Relaxed structures from a DFT study of interstitial H in a stack of amorphous HfO2 between Ru(0001) electrodes

They can include metastable forms and reference structures, such as a clean host or a free molecule. Learned potentials proposed many of the starting structures, and made any amorphous part.

A periodic cell (HHf43O86Ru75), relaxed in r2SCAN:
205
Lattice="9.7515 0 0 0.3751 9.7442 0 0.8912 0.2495 27.3937" pbc="T T T"
Ru 9.423 0.295 0.023
Ru 2.274 0.933 0.04
Ru 7.522 2.256 0.028
Ru 5.712 4.141 0.004
Ru 9.034 7.37 0.008
Ru 1.897 8.098 -0.002
Ru 0.357 2.803 0.111
Ru 8.264 4.778 0.056
Ru 3.786 0.461 2.038
Ru 6.397 1.12 2.02
Ru 4.525 3.075 2.019
Ru 2.66 5.043 1.978
Ru 5.271 5.696 1.998
Ru 7.895 6.318 2.035
Ru 0.784 6.957 2.016
Ru 3.417 7.613 1.999
Ru 6.041 8.271 1.992
Ru 8.646 8.91 2.046
Ru 9.024 1.754 2.118
Ru 1.904 2.418 2.129
Ru 7.159 3.706 2.121
Ru 9.79 4.384 2.108
Ru 1.536 9.563 2.053
Ru 9.394 0.237 4.203
Ru 2.294 0.889 4.193
Ru 4.909 1.553 4.176
Ru 7.521 2.183 4.198
Ru 0.398 2.859 4.196
Ru 3.031 3.549 4.177
Ru 5.635 4.186 4.16
Ru 8.286 4.819 4.192
Ru 1.185 5.474 4.186
Ru 3.777 6.105 4.179
Ru 6.399 6.763 4.18
Ru 9.042 7.412 4.192
Ru 1.91 8.047 4.197
Ru 4.536 8.702 4.175
Ru 7.149 9.348 4.179
Ru 3.764 0.457 6.34
Ru 6.398 1.125 6.331
Ru 9.017 1.767 6.335
Ru 1.899 2.414 6.269
Ru 4.519 3.099 6.313
Ru 7.119 3.718 6.287
Ru 9.778 4.385 6.319
Ru 7.916 6.298 6.311
Ru 3.402 7.623 6.334
Ru 6.007 8.277 6.33
Ru 1.517 9.567 6.337
Ru 2.657 5.025 6.367
Ru 5.28 5.68 6.364
Ru 0.776 6.978 6.361
Ru 8.641 8.915 6.363
Ru 0.453 2.856 8.309
Ru 2.291 0.899 8.409
Ru 4.929 1.63 8.357
Ru 7.461 2.239 8.352
Ru 3.033 3.466 8.363
Ru 5.638 4.158 8.378
Ru 8.268 4.726 8.357
Ru 6.445 6.775 8.413
Ru 8.994 7.381 8.412
Ru 1.902 8.089 8.392
Ru 4.489 8.705 8.424
Ru 7.061 9.428 8.404
Ru 9.403 0.235 8.453
Ru 1.157 5.485 8.454
Ru 3.773 6.108 8.48
O 1.744 2.399 10.003
O 7.74 7.165 10.256
O 8.721 3.522 10.41
O 6.429 0.421 10.479
O 9.344 0.302 10.688
O 1.236 5.362 10.65
Hf 8.886 5.53 10.947
O 3.665 6.009 10.861
Hf 5.655 6.326 10.922
Hf 2.037 7.332 10.991
Hf 4.472 0.261 11.192
Hf 2.854 3.929 11.173
Hf 9.843 2.164 11.26
Hf 8.195 8.929 11.261
O 4.043 2.192 11.577
O 6.969 5.121 11.718
O 3.008 9.06 11.745
O 9.775 7.413 11.832
O 5.878 8.12 11.762
O 1.336 3.313 12.353
O 3.715 4.308 12.926
O 9.152 5.043 12.934
O 4.788 0.354 13.242
O 2.26 6.969 13.151
O 7.844 9.369 13.218
O 9.34 1.693 13.256
O 5.534 6.151 13.587
Hf 4.477 2.44 13.725
O 6.34 3.04 13.668
Hf 7.261 4.777 13.836
Hf 6.187 8.139 13.821
Hf 2.724 9.257 13.828
O 2.391 1.51 13.876
Hf 10.03 6.611 13.864
O 7.914 6.967 14.232
Hf 3.63 5.874 14.33
Hf 0.94 2.896 14.372
O 10.518 8.711 14.41
O 1.542 4.962 14.584
O 4.237 8.089 14.565
Hf 8.499 0.582 14.768
O 8.886 3.717 15.154
O 4.229 4.195 15.34
O 4.444 1.542 15.672
O 6.928 5.142 15.819
O 9.984 1.407 15.937
O 6.383 8.464 15.87
O 2.682 9.46 15.933
O 9.718 6.515 15.951
O 7.352 1.521 16.122
O 2.689 6.718 16.166
O 1.978 3.047 16.27
O 8.886 8.896 16.373
Hf 4.65 9.393 16.484
Hf 7.696 6.943 16.58
Hf 1.158 8.308 16.589
Hf 1.434 5.047 16.667
H 5.318 5.72 16.764
Hf 7.924 3.494 16.908
Hf 4.068 3.062 16.984
O 5.32 6.348 17.512
Hf 0.974 1.896 17.811
O 5.919 3.526 17.796
Hf 7.509 0.246 17.864
O 9.942 3.907 17.862
O 3.13 4.712 17.852
O 5.527 0.582 17.971
O 7.965 5.362 18.037
O 1.143 6.655 18.111
O 3.901 8.614 18.143
O 1.039 9.579 18.195
O 3.028 1.705 18.254
O 8.477 1.988 18.423
O 7.572 8.012 18.379
Hf 3.263 6.718 18.452
Hf 6.084 5.111 19.104
Hf 9.545 5.503 19.641
Hf 4.371 0.753 19.671
O 4.372 5.972 20.031
O 8.638 9.736 19.993
O 2.464 7.532 20.123
O 1.557 4.828 20.218
Hf 1.055 8.981 20.228
O 7.383 6.136 20.307
O 10.414 1.529 20.396
O 9.539 7.412 20.43
O 5.564 8.68 20.364
O 8.592 3.926 20.452
Hf 7.508 8.13 20.635
O 6.151 1.378 20.655
O 5.841 3.98 20.67
Hf 8.347 1.982 20.785
O 3.243 9.709 20.795
O 3.634 2.486 20.859
Hf 3.076 4.511 21.362
Hf 4.072 7.725 21.418
Hf 2.018 1.404 22.075
Hf 7.109 5.021 22.056
Hf 5.339 2.423 22.228
O 5.86 6.778 22.229
O 1.239 9.256 22.23
O 2.923 6.225 22.442
O 7.333 3.004 22.48
O 8.928 5.675 22.573
O 8.861 1.239 22.724
O 1.946 3.411 22.686
O 7.71 8.542 22.677
O 4.748 4.229 22.903
O 3.966 1.154 22.986
O 4.083 8.33 23.369
Hf 9.405 9.072 23.56
O 1.712 1.257 24.149
O 6.949 5.298 24.145
Hf 6.153 7.429 24.148
O 10.371 7.413 24.165
Hf 2.632 6.897 24.32
Hf 7.977 2.189 24.363
O 5.965 2.329 24.419
O 9.336 3.641 24.498
Hf 9.14 5.775 24.516
Hf 3.557 0.249 24.756
Hf 1.602 3.206 24.769
Hf 5.303 4.259 24.935
O 1.592 5.298 25.045
O 4.577 6.273 25.042
O 8.438 0.38 25.167
O 7.918 7.367 25.181
O 5.682 9.084 25.247
O 3.533 3.437 25.284
O 2.644 8.593 25.395
Ru 5.82 1.847 27.342
Ru 1.969 5.642 27.301
Ru 4.671 6.33 27.276
Ru 7.383 7.001 27.282
Ru 5.463 8.983 27.326
Ru 8.111 9.66 27.314
Ru 3.837 3.701 27.37

A periodic cell (HHf43O86Ru75), relaxed in r2SCAN:
205
Lattice="9.7515 0 0 0.3751 9.7442 0 0.8912 0.2495 27.3937" pbc="T T T"
Ru 9.422 0.312 0.021
Ru 2.27 0.944 0.037
Ru 7.522 2.27 0.028
Ru 5.713 4.157 0.006
Ru 9.031 7.383 0.007
Ru 0.36 2.817 0.108
Ru 8.264 4.792 0.058
Ru 3.785 0.477 2.036
Ru 6.396 1.135 2.019
Ru 4.524 3.09 2.02
Ru 2.659 5.058 1.98
Ru 5.27 5.712 2
Ru 7.894 6.335 2.036
Ru 0.783 6.973 2.014
Ru 3.415 7.63 1.996
Ru 6.039 8.288 1.991
Ru 8.644 8.927 2.045
Ru 1.536 9.579 2.049
Ru 9.025 1.772 2.112
Ru 1.901 2.433 2.129
Ru 7.156 3.723 2.121
Ru 9.789 4.398 2.108
Ru 9.393 0.256 4.204
Ru 2.292 0.908 4.194
Ru 4.909 1.571 4.176
Ru 7.522 2.198 4.196
Ru 0.397 2.874 4.197
Ru 3.029 3.564 4.178
Ru 5.631 4.202 4.161
Ru 8.286 4.837 4.188
Ru 1.182 5.492 4.187
Ru 3.774 6.124 4.178
Ru 6.397 6.783 4.18
Ru 9.042 7.431 4.191
Ru 1.91 8.065 4.196
Ru 4.535 8.72 4.174
Ru 7.149 9.367 4.178
Ru 3.764 0.477 6.341
Ru 6.399 1.148 6.335
Ru 9.017 1.787 6.338
Ru 1.897 2.435 6.276
Ru 4.515 3.118 6.316
Ru 7.119 3.735 6.278
Ru 9.775 4.403 6.316
Ru 7.916 6.317 6.307
Ru 3.401 7.642 6.332
Ru 6.006 8.301 6.328
Ru 1.517 9.588 6.34
Ru 2.658 5.043 6.368
Ru 5.276 5.699 6.361
Ru 0.777 6.999 6.362
Ru 8.64 8.936 6.363
Ru 0.446 2.876 8.318
Ru 8.254 4.773 8.336
Ru 2.293 0.92 8.41
Ru 4.93 1.652 8.36
Ru 7.472 2.264 8.36
Ru 3.031 3.493 8.375
Ru 5.638 4.184 8.379
Ru 6.445 6.8 8.406
Ru 8.994 7.398 8.41
Ru 1.907 8.105 8.397
Ru 4.488 8.724 8.428
Ru 7.061 9.451 8.406
Ru 9.403 0.256 8.457
Ru 1.157 5.502 8.455
Ru 3.771 6.126 8.469
O 1.768 2.441 10.009
O 7.738 7.161 10.251
O 6.435 0.401 10.486
O 8.723 3.487 10.455
O 9.355 0.291 10.69
O 1.245 5.353 10.653
Hf 8.895 5.514 10.927
Hf 5.653 6.311 10.902
O 3.668 5.99 10.959
Hf 2.029 7.319 10.995
Hf 4.471 0.227 11.159
Hf 2.87 3.927 11.23
Hf 9.872 2.147 11.266
Hf 8.21 8.915 11.258
O 4.048 2.176 11.564
O 6.972 5.119 11.718
O 9.766 7.404 11.832
O 5.861 8.099 11.757
O 3.002 9.051 11.756
O 1.334 3.321 12.373
O 9.165 5.044 12.924
O 3.678 4.236 13.052
O 4.853 0.351 13.215
O 2.219 6.98 13.167
O 7.858 9.328 13.225
O 9.364 1.676 13.265
O 5.513 6.138 13.602
Hf 4.506 2.354 13.683
O 6.344 3.026 13.662
Hf 7.284 4.757 13.804
Hf 6.179 8.123 13.809
Hf 2.646 9.247 13.828
O 2.392 1.489 13.867
Hf 9.991 6.601 13.902
Hf 3.6 5.953 14.329
O 7.871 6.915 14.275
Hf 0.958 2.906 14.388
O 10.47 8.7 14.418
O 4.204 8.11 14.507
O 1.558 4.982 14.617
Hf 8.499 0.57 14.766
O 8.888 3.745 15.139
O 4.435 4.361 15.488
O 4.418 1.599 15.668
H 5.402 4.682 15.702
O 6.829 5.033 15.801
O 9.979 1.457 15.941
O 6.325 8.467 15.862
O 2.641 9.438 15.934
O 9.688 6.502 15.979
O 7.345 1.52 16.107
O 2.73 6.722 16.166
O 2.042 3.08 16.25
O 8.86 8.906 16.367
Hf 4.619 9.436 16.465
Hf 7.514 6.897 16.64
Hf 1.109 8.271 16.626
Hf 1.442 5.074 16.702
Hf 7.934 3.452 16.898
Hf 4.056 3.043 17.085
O 5.425 6.445 17.677
Hf 0.963 1.889 17.821
O 5.929 3.471 17.807
Hf 7.511 0.237 17.868
O 5.527 0.601 17.949
O 9.964 3.893 17.864
O 3.148 4.711 17.892
O 7.966 5.321 18.012
O 1.19 6.668 18.106
O 3.898 8.72 18.153
O 1.01 9.58 18.194
O 3.016 1.705 18.273
O 8.496 1.972 18.408
Hf 3.424 6.749 18.402
O 7.611 8.014 18.387
Hf 6.08 5.121 19.047
Hf 4.378 0.704 19.665
Hf 9.55 5.475 19.654
O 8.639 9.725 19.997
O 4.347 5.942 20.072
O 2.51 7.531 20.069
Hf 1.079 8.947 20.216
O 1.534 4.787 20.254
O 7.385 6.12 20.291
O 10.422 1.517 20.379
O 8.564 3.902 20.435
O 9.555 7.391 20.429
O 5.57 8.647 20.355
O 6.149 1.357 20.648
Hf 7.52 8.107 20.638
O 5.782 3.987 20.685
Hf 8.349 1.959 20.791
O 3.251 9.689 20.809
O 3.623 2.458 20.852
Hf 3.125 4.513 21.315
Hf 4.069 7.702 21.418
Hf 7.078 5.002 22.033
Hf 2.02 1.4 22.06
Hf 5.331 2.413 22.212
O 5.867 6.772 22.231
O 1.242 9.238 22.216
O 2.918 6.212 22.435
O 7.323 2.983 22.476
O 8.913 5.648 22.554
O 8.884 1.243 22.724
O 1.968 3.401 22.685
O 7.725 8.535 22.677
O 4.733 4.211 22.922
O 3.968 1.142 22.986
O 4.083 8.313 23.375
Hf 9.418 9.07 23.552
O 1.709 1.243 24.143
O 6.942 5.282 24.138
O 10.362 7.395 24.146
Hf 6.147 7.415 24.153
Hf 2.624 6.882 24.312
Hf 7.975 2.181 24.361
O 5.965 2.321 24.432
O 9.336 3.632 24.501
Hf 9.126 5.761 24.492
Hf 3.549 0.229 24.744
Hf 1.611 3.205 24.721
Hf 5.297 4.244 24.932
O 4.572 6.264 25.046
O 1.586 5.292 25.05
O 8.433 0.372 25.162
O 7.91 7.348 25.187
O 5.68 9.077 25.246
O 3.525 3.429 25.302
O 2.627 8.579 25.39
Ru 5.823 1.861 27.339
Ru 1.967 5.654 27.304
Ru 4.669 6.34 27.276
Ru 7.382 7.011 27.283
Ru 5.461 8.997 27.323
Ru 8.111 9.675 27.31
Ru 3.836 3.715 27.377
Ru 2.785 8.359 27.388

A periodic cell (HHf43O86Ru75), relaxed in r2SCAN:
205
Lattice="9.7515 0 0 0.3751 9.7442 0 0.8912 0.2495 27.3937" pbc="T T T"
Ru 9.474 0.309 0.037
Ru 7.576 2.266 0.042
Ru 3.002 3.467 0.004
Ru 5.762 4.152 0.013
Ru 9.086 7.381 0.016
Ru 1.943 8.11 0.004
Ru 2.313 0.947 0.051
Ru 0.414 2.813 0.12
Ru 8.315 4.788 0.061
Ru 3.838 0.472 2.048
Ru 6.452 1.124 2.029
Ru 4.582 3.084 2.034
Ru 2.71 5.057 1.992
Ru 5.321 5.707 2.004
Ru 7.948 6.328 2.041
Ru 0.834 6.969 2.03
Ru 3.469 7.628 2.004
Ru 6.093 8.283 1.996
Ru 9.082 1.769 2.126
Ru 1.954 2.426 2.148
Ru 7.213 3.714 2.125
Ru 9.844 4.39 2.116
Ru 8.697 8.919 2.057
Ru 1.59 9.574 2.059
Ru 9.449 0.248 4.223
Ru 2.348 0.899 4.211
Ru 4.97 1.554 4.184
Ru 7.58 2.189 4.215
Ru 0.454 2.863 4.222
Ru 3.085 3.558 4.184
Ru 5.7 4.201 4.165
Ru 8.344 4.829 4.206
Ru 1.237 5.482 4.2
Ru 3.839 6.118 4.182
Ru 6.455 6.772 4.188
Ru 9.093 7.419 4.207
Ru 1.963 8.057 4.207
Ru 4.597 8.71 4.189
Ru 7.204 9.355 4.195
Ru 3.827 0.456 6.349
Ru 1.967 2.422 6.304
Ru 4.592 3.09 6.285
Ru 7.186 3.719 6.31
Ru 9.835 4.387 6.334
Ru 2.712 5.043 6.345
Ru 7.964 6.308 6.337
Ru 3.465 7.629 6.332
Ru 6.459 1.12 6.355
Ru 9.083 1.767 6.362
Ru 5.339 5.68 6.358
Ru 0.831 6.982 6.37
Ru 6.064 8.274 6.361
Ru 8.692 8.922 6.386
Ru 1.568 9.576 6.354
Ru 3.136 3.515 8.303
Ru 2.325 0.925 8.449
Ru 4.968 1.635 8.366
Ru 7.512 2.239 8.378
Ru 0.544 2.852 8.359
Ru 5.693 4.147 8.367
Ru 8.346 4.705 8.376
Ru 6.512 6.779 8.428
Ru 9.062 7.361 8.408
Ru 1.973 8.096 8.38
Ru 4.533 8.713 8.425
Ru 7.115 9.417 8.437
Ru 9.434 0.201 8.494
Ru 1.217 5.463 8.457
Ru 3.841 6.093 8.505
O 1.602 2.112 10.118
O 8.758 3.546 10.257
O 7.609 7.051 10.303
O 6.449 0.252 10.487
O 1.238 5.289 10.604
O 9.196 0.213 10.772
O 3.719 5.878 10.758
Hf 2.136 7.267 10.937
Hf 2.763 3.779 11.124
Hf 8.86 5.51 11.077
Hf 4.491 0.215 11.23
Hf 5.688 6.238 11.18
Hf 9.657 2.087 11.287
O 4.063 2.163 11.536
Hf 8.119 8.725 11.513
O 9.935 7.373 11.613
O 6.987 4.853 11.673
O 3.024 9.023 11.657
O 5.83 8.142 11.855
O 1.22 3.24 12.286
O 3.526 4.249 12.901
O 9.185 4.917 13.014
O 8.007 7.104 12.997
O 2.257 7.027 13.112
O 5.361 6.039 13.225
O 4.492 0.327 13.316
O 9.16 1.81 13.322
O 7.642 9.511 13.368
O 6.258 2.976 13.561
Hf 4.38 2.475 13.721
Hf 10.033 6.69 13.755
Hf 2.84 9.284 13.769
O 2.262 1.543 13.861
Hf 7.233 4.661 13.896
Hf 6.241 7.945 13.934
Hf 0.863 2.973 14.338
Hf 3.57 5.869 14.317
O 10.442 8.779 14.362
O 1.528 5.044 14.545
O 4.275 7.947 14.593
Hf 8.423 0.607 14.81
O 6.881 6.328 15.116
O 8.902 3.924 15.303
O 4.237 4.223 15.259
O 4.375 1.642 15.682
H 6.637 4.065 15.665
O 9.573 6.651 15.781
O 2.692 9.472 15.848
O 6.44 8.721 15.877
O 9.926 1.499 15.957
O 2.581 6.784 16.15
O 7.317 1.565 16.178
O 1.917 3.153 16.241
Hf 1.127 8.376 16.528
O 8.852 8.947 16.486
Hf 4.66 9.506 16.457
Hf 1.275 5.141 16.628
Hf 7.594 7.129 16.781
Hf 4.028 3.204 16.968
Hf 7.883 3.436 16.97
O 5.341 6.521 17.651
Hf 0.978 1.977 17.801
O 3.048 4.821 17.801
O 7.832 5.387 17.841
Hf 7.459 0.338 17.936
O 5.853 3.544 17.874
O 5.494 0.692 17.971
O 9.944 3.975 17.966
O 0.996 6.708 18.055
O 3.88 8.791 18.136
O 3.002 1.828 18.243
O 1.064 9.651 18.177
Hf 3.342 6.826 18.333
O 8.465 2.023 18.491
O 7.468 8.167 18.531
Hf 6.009 5.223 19.006
Hf 4.329 0.817 19.635
Hf 9.629 5.524 19.664
O 4.298 6.065 20.024
O 2.441 7.594 20.017
O 8.642 9.778 20.078
O 7.377 6.168 20.224
Hf 1.03 9.03 20.193
O 1.569 4.856 20.308
O 10.404 1.598 20.415
O 8.498 3.992 20.424
O 9.528 7.447 20.439
O 5.548 8.789 20.418
O 6.152 1.49 20.609
O 5.625 4.136 20.735
Hf 7.479 8.139 20.683
Hf 8.342 2.027 20.79
O 3.201 9.753 20.77
O 3.604 2.497 20.864
Hf 3.243 4.584 21.295
Hf 4.022 7.799 21.356
Hf 2.011 1.458 22.049
Hf 7.112 5.057 21.976
Hf 5.329 2.458 22.21
O 5.904 6.843 22.169
O 1.245 9.286 22.222
O 2.946 6.275 22.414
O 7.313 3.052 22.464
O 8.932 5.718 22.547
O 8.878 1.303 22.745
O 1.985 3.456 22.686
O 7.718 8.587 22.751
O 3.985 1.165 22.968
O 4.652 4.218 22.98
O 4.102 8.353 23.358
Hf 9.442 9.129 23.562
O 1.731 1.286 24.149
O 6.935 5.324 24.094
Hf 6.167 7.462 24.109
O 10.369 7.443 24.181
Hf 2.645 6.927 24.289
Hf 7.986 2.236 24.356
O 5.982 2.361 24.43
O 9.355 3.685 24.521
Hf 9.126 5.807 24.482
Hf 3.573 0.259 24.722
Hf 1.646 3.264 24.678
Hf 5.297 4.287 24.929
O 4.584 6.302 25.045
O 1.635 5.335 25.066
O 8.464 0.436 25.184
O 7.896 7.352 25.214
O 3.548 3.409 25.347
O 5.693 9.096 25.253
O 2.665 8.607 25.4
Ru 2.018 5.656 27.319
Ru 4.714 6.339 27.283
Ru 7.429 7.011 27.29
Ru 5.507 9.001 27.328
Ru 8.159 9.672 27.32
Ru 5.875 1.861 27.354

A periodic cell (HHf43O86Ru75), relaxed in r2SCAN:
205
Lattice="9.7515 0 0 0.3751 9.7442 0 0.8912 0.2495 27.3937" pbc="T T T"
Ru 9.41 0.297 0.021
Ru 2.263 0.933 0.038
Ru 7.512 2.258 0.032
Ru 5.705 4.143 0.011
Ru 9.021 7.368 0.009
Ru 0.35 2.803 0.104
Ru 8.255 4.778 0.055
Ru 3.774 0.463 2.038
Ru 6.386 1.12 2.024
Ru 4.514 3.075 2.023
Ru 2.649 5.044 1.98
Ru 5.259 5.698 2.003
Ru 7.885 6.319 2.038
Ru 0.774 6.96 2.014
Ru 3.404 7.616 1.998
Ru 6.029 8.273 1.994
Ru 8.635 8.912 2.048
Ru 1.525 9.564 2.05
Ru 9.016 1.758 2.114
Ru 1.891 2.42 2.126
Ru 7.148 3.707 2.122
Ru 9.779 4.384 2.105
Ru 9.383 0.241 4.205
Ru 2.281 0.893 4.195
Ru 4.898 1.556 4.178
Ru 7.511 2.184 4.199
Ru 0.387 2.86 4.197
Ru 3.018 3.55 4.179
Ru 5.621 4.188 4.162
Ru 8.276 4.821 4.19
Ru 1.172 5.476 4.187
Ru 3.763 6.109 4.181
Ru 6.387 6.767 4.182
Ru 9.031 7.415 4.193
Ru 1.9 8.05 4.197
Ru 4.523 8.704 4.176
Ru 7.138 9.352 4.181
Ru 3.751 0.461 6.342
Ru 6.387 1.131 6.336
Ru 9.006 1.772 6.339
Ru 1.884 2.418 6.276
Ru 4.505 3.103 6.317
Ru 7.108 3.72 6.282
Ru 9.765 4.387 6.32
Ru 7.905 6.301 6.308
Ru 3.39 7.627 6.337
Ru 5.995 8.285 6.33
Ru 1.505 9.571 6.341
Ru 2.646 5.028 6.369
Ru 5.266 5.684 6.365
Ru 0.765 6.983 6.363
Ru 8.629 8.92 6.364
Ru 0.434 2.86 8.318
Ru 8.247 4.751 8.345
Ru 2.28 0.903 8.412
Ru 4.916 1.635 8.36
Ru 7.456 2.247 8.359
Ru 3.02 3.472 8.371
Ru 5.626 4.164 8.38
Ru 6.433 6.783 8.409
Ru 8.984 7.385 8.412
Ru 1.892 8.091 8.399
Ru 4.477 8.711 8.428
Ru 7.049 9.436 8.409
Ru 9.392 0.242 8.459
Ru 1.146 5.489 8.455
Ru 3.759 6.112 8.479
O 1.744 2.419 10.01
O 7.733 7.166 10.258
O 8.719 3.498 10.444
O 6.424 0.406 10.496
O 9.349 0.297 10.704
O 1.238 5.359 10.654
Hf 8.898 5.526 10.916
O 3.658 6.008 10.897
Hf 5.644 6.324 10.895
Hf 2.027 7.332 11.007
Hf 4.468 0.251 11.199
Hf 2.852 3.93 11.2
Hf 9.853 2.157 11.279
Hf 8.201 8.92 11.262
O 4.034 2.187 11.585
O 6.966 5.113 11.7
O 9.764 7.404 11.842
O 5.855 8.103 11.771
O 2.998 9.06 11.761
O 1.334 3.312 12.377
O 9.161 5.034 12.914
O 3.692 4.287 12.972
O 4.81 0.358 13.244
O 2.235 6.972 13.172
O 7.852 9.325 13.232
O 9.322 1.707 13.283
O 6.336 3.031 13.649
O 5.53 6.129 13.601
Hf 4.474 2.418 13.721
Hf 7.271 4.759 13.747
Hf 6.18 8.116 13.822
Hf 2.686 9.249 13.842
O 2.374 1.504 13.89
Hf 10.005 6.594 13.898
Hf 3.618 5.894 14.35
O 7.882 6.899 14.281
Hf 0.932 2.908 14.401
O 10.489 8.706 14.425
O 4.224 8.094 14.547
O 1.54 4.971 14.615
Hf 8.498 0.559 14.774
O 8.861 3.8 15.18
O 4.298 4.254 15.392
O 4.43 1.568 15.676
O 6.78 5.052 15.791
H 5.81 4.92 15.898
O 6.362 8.477 15.867
O 2.657 9.45 15.943
O 9.956 1.465 15.951
O 9.702 6.513 15.982
O 7.351 1.509 16.121
O 2.714 6.722 16.175
O 2 3.063 16.279
O 8.871 8.888 16.385
Hf 4.64 9.426 16.474
Hf 1.139 8.273 16.624
Hf 1.443 5.067 16.709
Hf 7.6 6.964 16.662
Hf 7.968 3.414 16.947
Hf 4.074 3.084 17.015
O 5.416 6.438 17.653
Hf 1.001 1.89 17.836
O 5.956 3.49 17.781
Hf 7.525 0.237 17.888
O 9.975 3.892 17.903
O 3.151 4.719 17.89
O 5.552 0.583 17.961
O 7.978 5.334 17.979
O 1.182 6.661 18.121
O 3.901 8.717 18.16
O 1.021 9.58 18.197
O 3.044 1.718 18.262
O 8.505 1.969 18.422
Hf 3.417 6.753 18.405
O 7.628 8.012 18.399
Hf 6.09 5.141 19.029
Hf 4.386 0.733 19.657
Hf 9.571 5.481 19.669
O 8.637 9.728 20.014
O 4.367 5.979 20.067
O 2.51 7.543 20.077
Hf 1.082 8.957 20.22
O 1.553 4.801 20.274
O 7.391 6.126 20.277
O 10.436 1.529 20.37
O 8.548 3.908 20.415
O 9.559 7.401 20.441
O 5.593 8.678 20.36
O 6.164 1.39 20.645
O 5.755 4.01 20.672
Hf 7.523 8.102 20.683
Hf 8.355 1.967 20.796
O 3.268 9.705 20.806
O 3.632 2.464 20.859
Hf 3.169 4.529 21.308
Hf 4.082 7.733 21.409
Hf 7.068 5.01 22.022
Hf 2.035 1.42 22.056
Hf 5.341 2.419 22.218
O 5.909 6.817 22.216
O 1.263 9.258 22.216
O 2.954 6.222 22.431
O 7.332 2.996 22.47
O 8.909 5.653 22.531
O 8.905 1.264 22.726
O 2.003 3.418 22.69
O 7.752 8.563 22.703
O 4.771 4.232 22.919
O 3.981 1.151 22.994
O 4.098 8.321 23.375
Hf 9.453 9.095 23.565
O 1.718 1.255 24.141
O 6.955 5.302 24.13
O 10.377 7.394 24.11
Hf 6.166 7.43 24.158
Hf 2.641 6.884 24.306
Hf 7.992 2.199 24.36
O 5.983 2.333 24.429
O 9.353 3.65 24.488
Hf 9.136 5.773 24.47
Hf 3.55 0.231 24.746
Hf 1.628 3.219 24.721
Hf 5.321 4.256 24.941
O 4.587 6.273 25.046
O 1.593 5.305 25.053
O 8.469 0.398 25.173
O 7.929 7.357 25.195
O 3.542 3.453 25.294
O 5.687 9.085 25.253
O 2.623 8.581 25.383
Ru 5.811 1.848 27.343
Ru 1.96 5.645 27.304
Ru 4.662 6.332 27.278
Ru 7.373 6.998 27.287
Ru 5.453 8.985 27.328
Ru 8.1 9.66 27.318
Ru 3.829 3.703 27.374
Ru 2.777 8.347 27.386
